Relaxed structures: AgTa0.25Sb0.75O3/PbTiO3 on PbTiO3(001)

Each layer is strained to the substrate's lattice, and an alloy is one ordered cell. In a superlattice, the layers' middles were held while the interfaces relaxed.

Bulk AgTa0.25Sb0.75O3, strained in its (001) plane, started from a⁻a⁻c⁺ tilts (AgTa0.25Sb0.75O3), relaxed in r2SCAN:
{"group": "P-1", "cell": {"a": 5.564, "b": 5.564, "c": 7.767, "alpha": 90.04, "beta": 90.44, "gamma": 90.0}, "sites": [["Ag", "2i", 0.0054, 0.5013, 0.7515], ["Ag", "2i", 0.4951, 0.9968, 0.2476], ["O", "2i", 0.0007, 0.0686, 0.2511], ["O", "2i", 0.2149, 0.7143, 0.4586], ["O", "2i", 0.2312, 0.2694, 0.9665], ["O", "2i", 0.269, 0.7677, 0.0348], ["O", "2i", 0.2851, 0.2153, 0.5405], ["O", "2i", 0.4957, 0.5805, 0.7495], ["Sb", "1b", 0, 0, 0.5], ["Sb", "1e", 0.5, 0.5, 0], ["Sb", "1h", 0.5, 0.5, 0.5], ["Ta", "1a", 0, 0, 0]]}

Bulk AgTa0.25Sb0.75O3, strained in its (001) plane, started from a⁻a⁻c⁻ tilts (AgTa0.25Sb0.75O3), relaxed in r2SCAN:
{"group": "P-1", "cell": {"a": 5.564, "b": 5.564, "c": 7.767, "alpha": 90.05, "beta": 90.44, "gamma": 90.0}, "sites": [["Ag", "2i", 0.0055, 0.5013, 0.7515], ["Ag", "2i", 0.495, 0.9968, 0.2476], ["O", "2i", 0.0007, 0.0687, 0.2511], ["O", "2i", 0.2148, 0.7143, 0.4586], ["O", "2i", 0.2315, 0.2692, 0.9664], ["O", "2i", 0.2688, 0.7674, 0.0349], ["O", "2i", 0.2851, 0.2153, 0.5406], ["O", "2i", 0.4958, 0.5806, 0.7495], ["Sb", "1b", 0, 0, 0.5], ["Sb", "1e", 0.5, 0.5, 0], ["Sb", "1h", 0.5, 0.5, 0.5], ["Ta", "1a", 0, 0, 0]]}

A superlattice of the two layers (11 Ag, 72 O, 13 Pb, 8 Sb, 3 Ta and 13 Ti atoms), relaxed in r2SCAN:
120
Lattice="5.564 0 0 0 5.564 0 -0.0164 -0.1632 46.9213" pbc="T T T"
Ta 5.503 0.017 0.066
O 4.225 1.432 0.122
Ti 2.662 2.804 0.077
O 4.181 4.171 0.085
Ag 5.546 2.731 1.878
Ag 2.806 5.498 1.875
O 2.439 2.822 1.964
O 0.374 5.551 1.982
O 3.959 1.14 3.562
O 4.399 3.924 3.591
Sb 2.785 2.749 3.892
Sb 0.001 5.529 3.905
O 1.179 1.569 4.181
O 1.606 4.348 4.217
Ag 2.786 -0.01 5.841
O 3.228 2.7 5.826
Ag 0.017 2.766 5.844
O 5.177 5.521 5.828
O 1.493 1.229 7.506
O 1.287 4.01 7.496
Sb 2.776 2.723 7.767
Ta 5.558 5.505 7.767
O 4.265 1.436 8.037
O 4.059 4.216 8.027
O 2.327 2.732 9.712
Ag 5.539 2.681 9.69
O 0.374 5.494 9.717
Ag 2.767 5.46 9.697
O 3.966 1.109 11.328
O 4.357 3.891 11.336
Sb 2.773 2.693 11.65
Sb 5.555 5.475 11.65
O 1.189 1.495 11.965
O 1.58 4.277 11.972
Ag 0.008 2.705 13.61
O 3.219 2.654 13.588
Ag 2.779 5.49 13.603
O 5.172 5.456 13.583
O 1.504 1.151 15.253
O 1.263 3.929 15.303
Sb 2.774 2.659 15.526
Ta 5.55 5.453 15.528
O 4.282 1.396 15.77
O 4.033 4.171 15.801
Ag 2.767 5.408 17.449
O 0.322 -0.059 17.475
O 2.36 2.55 17.469
Ag 5.554 2.625 17.45
O 4.384 3.802 19.087
O 3.921 0.989 19.244
Sb 2.777 2.627 19.404
Sb -0.003 5.409 19.408
O 1.636 4.262 19.537
O 1.176 1.452 19.763
O 3.062 2.737 21.342
O 5.385 5.262 21.344
Ag 5.527 2.628 21.524
Pb 2.722 5.384 21.53
O 1.403 1.295 23.211
Ti 2.674 2.594 23.334
O 1.492 4.102 23.308
O 4.185 1.228 23.424
Ti 5.444 5.37 23.352
O 4.218 4.033 23.489
O 0.158 -0.087 25.293
Pb 5.356 2.522 25.27
O 2.751 2.632 25.292
Pb 2.607 5.298 25.313
O 4.235 1.277 27.212
O 4.216 4.027 27.188
Ti 2.666 2.58 27.267
O 1.451 4.054 27.319
Ti 5.447 5.37 27.265
O 1.435 1.24 27.357
Pb 5.43 2.556 29.221
O 2.917 2.656 29.228
Pb 2.627 5.335 29.238
O 5.508 5.42 29.225
O 1.37 1.232 31.106
O 1.379 4.014 31.106
Ti 2.766 2.619 31.19
Ti 5.548 5.401 31.19
O 4.152 1.223 31.275
O 4.161 4.005 31.275
O 2.648 2.619 33.157
Pb 5.543 2.618 33.157
O 0.101 5.401 33.157
Pb 2.77 5.4 33.157
O 4.152 1.223 35.038
O 4.161 4.005 35.038
Ti 2.766 2.619 35.123
Ti 5.548 5.401 35.123
O 1.37 1.232 35.208
O 1.379 4.014 35.208
Pb -0.012 2.619 37.089
O 2.883 2.619 37.089
Pb 2.761 5.401 37.089
O 5.43 5.401 37.089
Ti 5.478 -0.111 39.039
O 1.442 1.161 38.991
O 1.397 3.971 38.966
O 4.207 1.21 39.106
Ti 2.7 2.676 39.054
O 4.2 3.974 39.119
Pb 2.602 -0.008 41.01
O 2.769 2.558 41.016
Pb 5.352 2.746 41.01
O 0.129 5.341 41.021
O 4.216 1.208 42.914
O 4.233 3.958 42.923
Ti 5.447 -0.123 42.959
O 1.45 1.169 43.04
Ti 2.665 2.667 43.024
O 1.42 3.99 43.069
Pb 2.614 -0.075 44.924
O 2.948 2.565 44.942
Pb 5.375 2.681 44.923
O 5.482 5.39 44.964
O 1.446 1.188 46.738
O 1.394 3.985 46.719
